Relaxed structures from a DFT study of EtOH adsorbed on hydroxylated monoclinic ZrO2(-111), with 4.5 bridging OH per nm²

They can include metastable forms and reference structures, such as a clean host or a free molecule. Learned potentials proposed many of the starting structures, and made any amorphous part.

A slab (C2H18O79Zr36), relaxed in r2SCAN+rVV10 with the first 45 atoms held:
135
Lattice="11.9703 0 0 -4.9808 11.1149 0 0 0 31" pbc="T T F"
H 0.136 2.003 5.001
H 6.455 5.707 5.001
H 0.808 9.414 5
H 7.439 2.711 5.131
H 1.79 6.416 5.131
H -3.862 10.115 5.135
O -0.314 2.757 5.399
O 6.005 6.461 5.4
O 0.357 10.167 5.4
O 7.946 3.331 5.665
O 2.297 7.037 5.664
O -3.355 10.739 5.665
O 10.665 0.424 6.316
O 5.014 4.129 6.315
O -0.636 7.834 6.316
O 4.149 0.677 6.63
O 8.146 0.699 6.563
Zr 9.684 2.355 6.648
O -1.501 4.382 6.631
O 2.496 4.404 6.561
Zr 4.033 6.059 6.648
O -3.155 8.109 6.562
O 4.819 8.087 6.63
Zr -1.617 9.764 6.647
Zr 3.741 2.632 7.046
Zr -1.91 6.337 7.046
Zr 4.411 10.042 7.046
Zr 6.226 0.108 7.101
Zr 0.575 3.813 7.1
Zr 6.894 7.518 7.101
O 1.75 2.014 7.175
O 8.07 5.719 7.178
O 2.42 9.424 7.178
Zr 0.501 0.4 7.405
Zr 6.821 4.106 7.405
Zr 1.17 7.811 7.405
O 5.89 2.14 7.743
O 0.24 5.845 7.743
O 6.559 9.55 7.743
O -0.659 2.231 8.026
O 5.661 5.936 8.027
O 0.011 9.641 8.027
O 8.57 3.07 8.241
O 2.919 6.775 8.241
O -2.731 10.48 8.24
O 3.799 3.014 8.983
O -1.861 6.702 8.99
O 4.472 10.424 8.987
O 6.685 0.192 9.312
O 1.026 3.903 9.317
O 7.354 7.598 9.324
O 0.239 0.313 9.546
O 6.569 4.022 9.544
O 0.907 7.721 9.542
Zr 5.558 2.031 9.838
Zr -0.091 5.737 9.845
Zr 6.231 9.441 9.852
O 4.251 0.463 10.021
O 4.918 7.876 10.02
O -1.404 4.166 10.055
Zr -0.271 2.336 10.181
Zr 6.038 6.041 10.175
Zr 0.385 9.744 10.166
Zr 8.624 3.55 10.278
Zr 2.969 7.261 10.257
Zr -2.682 10.966 10.256
O 9.742 1.729 10.44
O 4.09 5.436 10.41
O -1.567 9.132 10.406
Zr 8.426 0.152 10.567
Zr 2.774 3.868 10.578
Zr -2.88 7.568 10.589
O 1.803 1.872 10.858
O 8.097 5.559 10.913
O 2.449 9.28 10.873
O 7.3 1.996 11.098
O 1.651 5.704 11.11
O -4.003 9.407 11.113
O 4.559 2.916 11.426
O -1.113 6.604 11.435
O 5.211 10.304 11.447
O -0.184 2.791 12.197
O 6.082 6.523 12.205
O 0.431 10.194 12.188
O 3.334 7.364 12.395
O -2.316 11.069 12.393
O 8.961 3.645 12.512
O 8.084 0.036 12.661
O 2.458 3.752 12.67
O -3.224 7.465 12.685
Zr 1.546 1.769 13.021
Zr 2.183 9.179 13.018
Zr 7.825 5.481 13.055
O 0.253 0.17 13.262
Zr 7.724 2.022 13.296
Zr 2.127 5.79 13.327
O 0.936 7.587 13.291
Zr -3.557 9.496 13.327
Zr 4.585 3.258 13.37
O 6.592 3.863 13.378
Zr -1.07 6.981 13.373
Zr 5.249 10.711 13.389
O 5.778 1.436 13.718
Zr -1.249 3.612 13.816
O 0.173 5.217 13.79
O 4.181 5.227 13.796
Zr 4.961 7.263 13.793
O -1.479 8.926 13.8
Zr -0.687 10.949 13.773
O 9.741 1.553 13.888
O 6.493 8.913 13.876
O 3.332 1.76 14.127
O -2.355 5.502 14.137
O 3.986 9.194 14.107
O 0.506 2.598 14.681
O 6.691 6.307 14.785
O 1.071 9.999 14.762
O 3.014 6.862 15.03
O -2.655 10.553 15.031
H 7.202 6.96 15.274
H 1.599 10.636 15.256
H 1.895 0.202 15.428
H 2.558 7.616 15.422
O 7.825 2.32 15.508
H 0.397 2.385 15.609
H 8.777 2.701 15.735
O 10.075 3.391 15.83
H 5.878 2.537 16.056
H 6.827 4.034 16.118
H 9.905 4.269 16.188
C 6.846 2.961 16.34
C 7.135 2.697 17.801
H 7.118 1.627 18.013
H 8.117 3.085 18.078
H 6.384 3.187 18.424

A slab (C2H18O79Zr36), relaxed in r2SCAN+rVV10 with the first 45 atoms held:
135
Lattice="11.9703 0 0 -4.9808 11.1149 0 0 0 31" pbc="T T F"
H 0.136 2.003 5.001
H 6.455 5.707 5.001
H 0.808 9.414 5
H 7.439 2.711 5.131
H 1.79 6.416 5.131
H -3.862 10.115 5.135
O -0.314 2.757 5.399
O 6.005 6.461 5.4
O 0.357 10.167 5.4
O 7.946 3.331 5.665
O 2.297 7.037 5.664
O -3.355 10.739 5.665
O 10.665 0.424 6.316
O 5.014 4.129 6.315
O -0.636 7.834 6.316
O 4.149 0.677 6.63
O 8.146 0.699 6.563
Zr 9.684 2.355 6.648
O -1.501 4.382 6.631
O 2.496 4.404 6.561
Zr 4.033 6.059 6.648
O -3.155 8.109 6.562
O 4.819 8.087 6.63
Zr -1.617 9.764 6.647
Zr 3.741 2.632 7.046
Zr -1.91 6.337 7.046
Zr 4.411 10.042 7.046
Zr 6.226 0.108 7.101
Zr 0.575 3.813 7.1
Zr 6.894 7.518 7.101
O 1.75 2.014 7.175
O 8.07 5.719 7.178
O 2.42 9.424 7.178
Zr 0.501 0.4 7.405
Zr 6.821 4.106 7.405
Zr 1.17 7.811 7.405
O 5.89 2.14 7.743
O 0.24 5.845 7.743
O 6.559 9.55 7.743
O -0.659 2.231 8.026
O 5.661 5.936 8.027
O 0.011 9.641 8.027
O 8.57 3.07 8.241
O 2.919 6.775 8.241
O -2.731 10.48 8.24
O 3.8 3.016 8.982
O -1.861 6.703 8.99
O 4.472 10.425 8.987
O 6.685 0.192 9.312
O 1.026 3.903 9.316
O 7.354 7.599 9.323
O 0.239 0.313 9.546
O 6.569 4.022 9.545
O 0.907 7.722 9.543
Zr 5.559 2.031 9.838
Zr -0.091 5.737 9.845
Zr 6.231 9.441 9.852
O 4.251 0.463 10.019
O 4.918 7.876 10.018
O -1.404 4.166 10.053
Zr -0.271 2.336 10.178
Zr 6.038 6.041 10.176
Zr 0.385 9.745 10.166
Zr 8.624 3.551 10.279
Zr 2.969 7.262 10.257
Zr -2.682 10.966 10.256
O 9.743 1.73 10.44
O 4.091 5.436 10.412
O -1.566 9.132 10.407
Zr 8.426 0.154 10.569
Zr 2.774 3.868 10.576
Zr -2.88 7.568 10.589
O 1.802 1.872 10.856
O 8.098 5.561 10.912
O 2.449 9.282 10.875
O 7.3 1.996 11.098
O 1.652 5.704 11.109
O -4.004 9.406 11.113
O 4.553 2.909 11.423
O -1.113 6.603 11.435
O 5.21 10.305 11.448
O -0.182 2.795 12.195
O 6.084 6.53 12.204
O 0.433 10.2 12.189
O 3.337 7.365 12.395
O -2.316 11.067 12.392
O 8.966 3.646 12.511
O 8.085 0.041 12.664
O 2.459 3.753 12.669
O -3.222 7.464 12.685
Zr 1.548 1.768 13.019
Zr 2.185 9.181 13.019
Zr 7.829 5.483 13.053
O 0.253 0.171 13.262
Zr 7.722 2.028 13.301
O 6.587 3.866 13.34
Zr 2.13 5.792 13.326
O 0.937 7.588 13.287
Zr -3.557 9.495 13.328
Zr 4.582 3.258 13.366
Zr -1.069 6.981 13.373
Zr 5.248 10.713 13.39
O 5.779 1.446 13.731
Zr -1.243 3.612 13.811
O 0.176 5.218 13.789
O 4.183 5.226 13.796
Zr 4.965 7.265 13.792
O -1.479 8.926 13.799
Zr -0.687 10.949 13.773
O 9.743 1.557 13.892
O 6.493 8.915 13.877
O 3.332 1.758 14.123
O -2.352 5.5 14.139
O 3.987 9.196 14.108
O 0.512 2.599 14.678
O 6.689 6.296 14.78
O 1.069 9.996 14.762
O 3.015 6.863 15.03
O -2.653 10.553 15.031
H 7.204 6.926 15.295
H 1.594 10.621 15.275
H 1.9 0.204 15.428
H 2.559 7.617 15.421
O 7.852 2.403 15.495
H 0.382 2.372 15.6
H 8.828 2.754 15.721
O 10.106 3.384 15.842
H 6.264 3.692 15.806
H 9.955 4.261 16.211
H 5.511 1.37 16.401
C 6.903 3.011 16.381
C 6.096 1.96 17.109
H 7.461 3.63 17.091
H 6.749 1.291 17.671
H 5.402 2.433 17.806

A slab (C2H18O79Zr36), relaxed in r2SCAN+rVV10 with the first 45 atoms held:
135
Lattice="11.9703 0 0 -4.9808 11.1149 0 0 0 31" pbc="T T F"
H 0.136 2.003 5.001
H 6.455 5.707 5.001
H 0.808 9.414 5
H 7.439 2.711 5.131
H 1.79 6.416 5.131
H -3.862 10.115 5.135
O -0.314 2.757 5.399
O 6.005 6.461 5.4
O 0.357 10.167 5.4
O 7.946 3.331 5.665
O 2.297 7.037 5.664
O -3.355 10.739 5.665
O 10.665 0.424 6.316
O 5.014 4.129 6.315
O -0.636 7.834 6.316
O 4.149 0.677 6.63
O 8.146 0.699 6.563
Zr 9.684 2.355 6.648
O -1.501 4.382 6.631
O 2.496 4.404 6.561
Zr 4.033 6.059 6.648
O -3.155 8.109 6.562
O 4.819 8.087 6.63
Zr -1.617 9.764 6.647
Zr 3.741 2.632 7.046
Zr -1.91 6.337 7.046
Zr 4.411 10.042 7.046
Zr 6.226 0.108 7.101
Zr 0.575 3.813 7.1
Zr 6.894 7.518 7.101
O 1.75 2.014 7.175
O 8.07 5.719 7.178
O 2.42 9.424 7.178
Zr 0.501 0.4 7.405
Zr 6.821 4.106 7.405
Zr 1.17 7.811 7.405
O 5.89 2.14 7.743
O 0.24 5.845 7.743
O 6.559 9.55 7.743
O -0.659 2.231 8.026
O 5.661 5.936 8.027
O 0.011 9.641 8.027
O 8.57 3.07 8.241
O 2.919 6.775 8.241
O -2.731 10.48 8.24
O 3.798 3.012 8.984
O -1.862 6.7 8.991
O 4.471 10.423 8.986
O 6.685 0.193 9.312
O 1.026 3.903 9.317
O 7.355 7.597 9.324
O 0.24 0.313 9.546
O 6.569 4.022 9.544
O 0.906 7.72 9.542
Zr 5.558 2.031 9.839
Zr -0.091 5.736 9.845
Zr 6.232 9.44 9.85
O 4.251 0.464 10.025
O 4.919 7.875 10.022
O -1.405 4.166 10.055
Zr -0.271 2.336 10.181
Zr 6.038 6.04 10.175
Zr 0.385 9.743 10.166
Zr 8.624 3.55 10.279
Zr 2.968 7.26 10.257
Zr -2.682 10.965 10.256
O 9.741 1.729 10.438
O 4.089 5.436 10.406
O -1.568 9.131 10.405
Zr 8.426 0.152 10.567
Zr 2.774 3.868 10.58
Zr -2.88 7.565 10.591
O 1.804 1.872 10.859
O 8.095 5.558 10.915
O 2.449 9.28 10.872
O 7.298 1.996 11.102
O 1.651 5.703 11.111
O -4.003 9.406 11.113
O 4.566 2.926 11.428
O -1.113 6.603 11.436
O 5.211 10.305 11.444
O -0.182 2.796 12.195
O 6.078 6.509 12.207
O 0.429 10.186 12.187
O 3.332 7.362 12.395
O -2.316 11.068 12.393
O 8.95 3.645 12.512
O 8.082 0.033 12.66
O 2.459 3.751 12.672
O -3.225 7.462 12.686
Zr 1.544 1.771 13.022
Zr 2.182 9.176 13.017
Zr 7.823 5.478 13.06
O 0.256 0.171 13.267
Zr 7.724 2.015 13.299
Zr 2.126 5.788 13.329
O 0.936 7.585 13.296
Zr -3.556 9.495 13.326
Zr 4.586 3.255 13.374
O 6.599 3.856 13.433
Zr -1.07 6.977 13.375
Zr 5.25 10.708 13.384
O 5.772 1.43 13.703
Zr -1.256 3.607 13.817
O 0.173 5.214 13.79
O 4.181 5.225 13.798
Zr 4.958 7.264 13.792
O -1.48 8.923 13.798
Zr -0.688 10.946 13.771
O 9.757 1.556 13.852
O 6.491 8.915 13.867
O 3.331 1.76 14.13
O -2.355 5.499 14.139
O 3.985 9.194 14.107
O 0.503 2.602 14.686
O 6.692 6.328 14.778
O 1.072 10 14.762
O 3.017 6.863 15.031
O -2.65 10.55 15.032
H 1.61 10.636 15.246
H 7.203 6.973 15.277
H 1.904 0.202 15.428
H 2.561 7.617 15.422
O 7.844 2.094 15.534
H 0.362 2.334 15.596
H 8.755 2.545 15.772
O 10.022 3.345 15.807
H 5.914 1.948 16.137
H 9.819 4.21 16.177
H 6.536 4.399 16.151
C 6.861 2.298 16.556
C 6.761 3.742 16.992
H 7.116 1.65 17.402
H 7.695 4.075 17.451
H 5.97 3.847 17.738

A slab (C2H18O79Zr36), relaxed in r2SCAN+rVV10 with the first 45 atoms held:
135
Lattice="11.9703 0 0 -4.9808 11.1149 0 0 0 31" pbc="T T F"
H 0.136 2.003 5.001
H 6.455 5.707 5.001
H 0.808 9.414 5
H 7.439 2.711 5.131
H 1.79 6.416 5.131
H -3.862 10.115 5.135
O -0.314 2.757 5.399
O 6.005 6.461 5.4
O 0.357 10.167 5.4
O 7.946 3.331 5.665
O 2.297 7.037 5.664
O -3.355 10.739 5.665
O 10.665 0.424 6.316
O 5.014 4.129 6.315
O -0.636 7.834 6.316
O 4.149 0.677 6.63
O 8.146 0.699 6.563
Zr 9.684 2.355 6.648
O -1.501 4.382 6.631
O 2.496 4.404 6.561
Zr 4.033 6.059 6.648
O -3.155 8.109 6.562
O 4.819 8.087 6.63
Zr -1.617 9.764 6.647
Zr 3.741 2.632 7.046
Zr -1.91 6.337 7.046
Zr 4.411 10.042 7.046
Zr 6.226 0.108 7.101
Zr 0.575 3.813 7.1
Zr 6.894 7.518 7.101
O 1.75 2.014 7.175
O 8.07 5.719 7.178
O 2.42 9.424 7.178
Zr 0.501 0.4 7.405
Zr 6.821 4.106 7.405
Zr 1.17 7.811 7.405
O 5.89 2.14 7.743
O 0.24 5.845 7.743
O 6.559 9.55 7.743
O -0.659 2.231 8.026
O 5.661 5.936 8.027
O 0.011 9.641 8.027
O 8.57 3.07 8.241
O 2.919 6.775 8.241
O -2.731 10.48 8.24
O 3.799 3.014 8.983
O -1.861 6.699 8.992
O 4.471 10.424 8.986
O 6.685 0.193 9.312
O 1.026 3.904 9.318
O 7.355 7.596 9.324
O 0.239 0.313 9.547
O 6.569 4.022 9.544
O 0.906 7.72 9.542
Zr 5.558 2.031 9.838
Zr -0.092 5.737 9.846
Zr 6.231 9.441 9.851
O 4.252 0.464 10.023
O 4.919 7.875 10.02
O -1.405 4.165 10.059
Zr -0.272 2.335 10.184
Zr 6.038 6.04 10.175
Zr 0.385 9.743 10.167
Zr 8.624 3.549 10.28
Zr 2.969 7.262 10.256
Zr -2.682 10.964 10.254
O 9.74 1.728 10.437
O 4.089 5.438 10.407
O -1.567 9.13 10.404
Zr 8.425 0.152 10.567
Zr 2.775 3.87 10.576
Zr -2.879 7.565 10.591
O 1.805 1.874 10.854
O 8.096 5.558 10.916
O 2.448 9.28 10.872
O 7.297 1.996 11.102
O 1.65 5.704 11.111
O -4.001 9.405 11.108
O 4.564 2.926 11.426
O -1.11 6.601 11.441
O 5.205 10.299 11.443
O -0.191 2.783 12.201
O 6.079 6.513 12.206
O 0.428 10.186 12.189
O 3.335 7.365 12.394
O -2.305 11.068 12.388
O 8.95 3.644 12.515
O 8.081 0.035 12.661
O 2.457 3.753 12.669
O -3.224 7.464 12.686
Zr 1.547 1.77 13.01
Zr 2.183 9.179 13.017
Zr 7.825 5.479 13.058
O 0.252 0.17 13.222
Zr 7.721 2.016 13.301
Zr 2.127 5.79 13.325
O 0.936 7.583 13.288
Zr -3.561 9.496 13.323
Zr 4.585 3.257 13.371
O 6.598 3.857 13.432
Zr -1.067 6.98 13.379
Zr 5.252 10.713 13.384
O 5.764 1.431 13.695
Zr -1.258 3.596 13.833
O 0.184 5.209 13.831
O 4.179 5.227 13.799
Zr 4.959 7.267 13.792
O -1.48 8.923 13.809
Zr -0.692 10.947 13.771
O 9.754 1.559 13.854
O 6.491 8.92 13.87
O 3.323 1.772 14.137
O -2.35 5.501 14.13
O 3.986 9.195 14.106
O 0.486 2.541 14.694
O 6.694 6.329 14.777
O 1.071 10 14.761
O 3.014 6.864 15.031
O -2.681 10.559 15.02
H 7.202 6.977 15.276
H 1.611 10.63 15.252
H 1.844 0.2 15.408
H 2.559 7.618 15.422
O 7.827 2.078 15.533
H 0.813 2.839 15.544
H 8.731 2.553 15.771
O 9.954 3.391 15.801
H 5.894 1.913 16.121
H 9.694 4.267 16.105
H 6.494 4.371 16.132
C 6.833 2.274 16.547
C 6.714 3.718 16.978
H 7.088 1.631 17.396
H 7.638 4.062 17.449
H 5.911 3.818 17.712

A slab (C2H18O79Zr36), relaxed in r2SCAN+rVV10 with the first 45 atoms held:
135
Lattice="11.9703 0 0 -4.9808 11.1149 0 0 0 31" pbc="T T F"
H 0.136 2.003 5.001
H 6.455 5.707 5.001
H 0.808 9.414 5
H 7.439 2.711 5.131
H 1.79 6.416 5.131
H -3.862 10.115 5.135
O -0.314 2.757 5.399
O 6.005 6.461 5.4
O 0.357 10.167 5.4
O 7.946 3.331 5.665
O 2.297 7.037 5.664
O -3.355 10.739 5.665
O 10.665 0.424 6.316
O 5.014 4.129 6.315
O -0.636 7.834 6.316
O 4.149 0.677 6.63
O 8.146 0.699 6.563
Zr 9.684 2.355 6.648
O -1.501 4.382 6.631
O 2.496 4.404 6.561
Zr 4.033 6.059 6.648
O -3.155 8.109 6.562
O 4.819 8.087 6.63
Zr -1.617 9.764 6.647
Zr 3.741 2.632 7.046
Zr -1.91 6.337 7.046
Zr 4.411 10.042 7.046
Zr 6.226 0.108 7.101
Zr 0.575 3.813 7.1
Zr 6.894 7.518 7.101
O 1.75 2.014 7.175
O 8.07 5.719 7.178
O 2.42 9.424 7.178
Zr 0.501 0.4 7.405
Zr 6.821 4.106 7.405
Zr 1.17 7.811 7.405
O 5.89 2.14 7.743
O 0.24 5.845 7.743
O 6.559 9.55 7.743
O -0.659 2.231 8.026
O 5.661 5.936 8.027
O 0.011 9.641 8.027
O 8.57 3.07 8.241
O 2.919 6.775 8.241
O -2.731 10.48 8.24
O 3.796 3.013 8.987
O -1.855 6.718 8.989
O 4.469 10.423 8.988
O 6.686 0.197 9.318
O 1.033 3.899 9.315
O 7.355 7.605 9.319
O 0.242 0.315 9.545
O 6.563 4.019 9.546
O 0.91 7.725 9.546
Zr 5.561 2.031 9.844
Zr -0.09 5.736 9.844
Zr 6.232 9.441 9.847
O 4.247 0.465 10.011
O -1.407 4.169 10.014
O 4.915 7.875 10.012
Zr -0.282 2.339 10.166
Zr 6.035 6.045 10.169
Zr 0.387 9.75 10.171
Zr 8.619 3.555 10.265
Zr 2.967 7.264 10.264
Zr -2.68 10.966 10.264
O 9.743 1.727 10.422
O 4.091 5.432 10.418
O -1.559 9.135 10.419
Zr 8.427 0.156 10.583
Zr 2.773 3.866 10.583
Zr -2.876 7.57 10.588
O 1.778 1.875 10.884
O 8.096 5.578 10.888
O 2.446 9.286 10.885
O 7.301 1.993 11.116
O 1.649 5.698 11.108
O -3.998 9.406 11.113
O 4.54 2.891 11.435
O -1.112 6.586 11.442
O 5.215 10.294 11.443
O -0.216 2.851 12.19
O 6.093 6.543 12.195
O 0.439 10.242 12.193
O 8.984 3.655 12.409
O 3.339 7.358 12.393
O -2.302 11.074 12.398
O 8.103 0.049 12.682
O 2.447 3.755 12.688
O -3.205 7.462 12.693
Zr 1.535 1.779 13.025
Zr 7.843 5.485 13.024
Zr 2.186 9.196 13.032
O 0.268 0.185 13.255
Zr 7.759 2.063 13.324
O 6.593 3.881 13.28
Zr 2.116 5.79 13.325
O 0.935 7.588 13.26
Zr -3.531 9.501 13.331
Zr 4.598 3.262 13.374
Zr -1.053 6.968 13.381
Zr 5.268 10.677 13.383
O 5.823 1.496 13.816
O 9.846 1.538 13.787
Zr -1.335 3.546 13.768
O 4.189 5.226 13.8
Zr 4.967 7.245 13.782
O -1.459 8.925 13.804
Zr -0.666 10.954 13.798
O 0.192 5.197 13.865
O 6.518 8.912 13.877
O 3.322 1.77 14.125
O -2.329 5.462 14.114
O 4.001 9.163 14.093
O 0.392 2.563 14.766
O 6.715 6.278 14.766
O 1.091 10.018 14.752
O 2.98 6.84 15.033
O -2.649 10.554 15.033
O 8.633 3.143 15.09
H 1.637 10.663 15.238
H 0.904 3.194 15.282
H 7.222 6.929 15.264
H 1.883 0.194 15.43
H 2.496 7.575 15.425
H 8.177 3.913 15.45
H 8.234 1.682 15.902
O 7.982 0.736 16.033
H 4.934 11.059 16.069
H 3.277 9.258 16.546
C 9.055 0.119 16.741
C 3.604 9.932 17.337
H 9.415 0.8 17.52
H 4.416 9.449 17.883
H 2.774 10.104 18.023

A slab (H12O78Zr36), relaxed in r2SCAN+rVV10 with the first 45 atoms held:
126
Lattice="11.9703 0 0 -4.9808 11.1149 0 0 0 27" pbc="T T F"
H 0.136 2.003 5.001
H 6.455 5.707 5.001
H 0.808 9.414 5
H 7.439 2.711 5.131
H 1.79 6.416 5.131
H -3.862 10.115 5.135
O -0.314 2.757 5.399
O 6.005 6.461 5.4
O 0.357 10.167 5.4
O 7.946 3.331 5.665
O 2.297 7.037 5.664
O -3.355 10.739 5.665
O 10.665 0.424 6.316
O 5.014 4.129 6.315
O -0.636 7.834 6.316
O 4.149 0.677 6.63
O 8.146 0.699 6.563
Zr 9.684 2.355 6.648
O -1.501 4.382 6.631
O 2.496 4.404 6.561
Zr 4.033 6.059 6.648
O -3.155 8.109 6.562
O 4.819 8.087 6.63
Zr -1.617 9.764 6.647
Zr 3.741 2.632 7.046
Zr -1.91 6.337 7.046
Zr 4.411 10.042 7.046
Zr 6.226 0.108 7.101
Zr 0.575 3.813 7.1
Zr 6.894 7.518 7.101
O 1.75 2.014 7.175
O 8.07 5.719 7.178
O 2.42 9.424 7.178
Zr 0.501 0.4 7.405
Zr 6.821 4.106 7.405
Zr 1.17 7.811 7.405
O 5.89 2.14 7.743
O 0.24 5.845 7.743
O 6.559 9.55 7.743
O -0.659 2.231 8.026
O 5.661 5.936 8.027
O 0.011 9.641 8.027
O 8.57 3.07 8.241
O 2.919 6.775 8.241
O -2.731 10.48 8.24
O 3.8 3.009 8.99
O -1.863 6.7 8.99
O 4.477 10.415 8.983
O 6.681 0.199 9.31
O 1.029 3.904 9.326
O 7.353 7.598 9.322
O 0.238 0.314 9.55
O 6.571 4.022 9.544
O 0.901 7.718 9.54
Zr 5.543 2.035 9.834
Zr -0.088 5.741 9.846
Zr 6.236 9.438 9.855
O 4.246 0.466 10.021
O 4.919 7.874 10.025
O -1.4 4.167 10.052
Zr -0.27 2.336 10.2
Zr 6.037 6.04 10.177
Zr 0.379 9.744 10.165
Zr 8.637 3.569 10.271
Zr 2.968 7.257 10.257
Zr -2.688 10.966 10.26
O 9.731 1.73 10.442
O 4.09 5.432 10.405
O -1.567 9.133 10.408
Zr 8.432 0.137 10.543
Zr 2.776 3.866 10.593
Zr -2.881 7.566 10.591
O 1.808 1.873 10.859
O 8.092 5.566 10.913
O 2.438 9.274 10.859
O 7.297 1.999 11.097
O 1.654 5.703 11.111
O -4.006 9.405 11.11
O -1.12 6.604 11.433
O 5.208 10.303 11.448
O 4.589 2.923 11.454
O -0.208 2.748 12.215
O 6.073 6.5 12.211
O 0.43 10.222 12.187
O 3.335 7.368 12.391
O -2.331 11.062 12.395
O 8.953 3.658 12.495
O 8.08 0.02 12.618
O 2.453 3.748 12.674
O -3.23 7.471 12.685
Zr 1.535 1.766 13.026
Zr 2.177 9.175 13.011
Zr 7.822 5.484 13.069
Zr 7.711 2.021 13.178
O 0.221 0.169 13.252
Zr 2.117 5.79 13.323
O 0.926 7.59 13.258
Zr -3.578 9.501 13.329
Zr 4.599 3.26 13.407
Zr -1.078 6.983 13.374
Zr 5.219 10.723 13.396
O 6.623 3.844 13.482
O 5.835 1.441 13.816
O 0.169 5.227 13.78
O 4.176 5.222 13.794
Zr 4.956 7.27 13.796
O -1.485 8.932 13.802
Zr -0.692 10.938 13.782
Zr -1.264 3.626 13.894
O 6.46 8.923 13.856
O 9.581 1.556 13.985
O 3.352 1.751 14.108
O -2.37 5.514 14.139
O 3.968 9.207 14.109
O 0.507 2.556 14.676
O 6.679 6.324 14.775
O 1.054 9.962 14.755
O 3.006 6.869 15.018
O -2.688 10.561 15.022
H 7.188 6.907 15.346
H 1.571 10.584 15.279
H 1.848 0.196 15.432
H 2.553 7.617 15.423
H 0.522 2.634 15.633
O 10.372 3.535 15.876
H 9.934 4.31 16.235
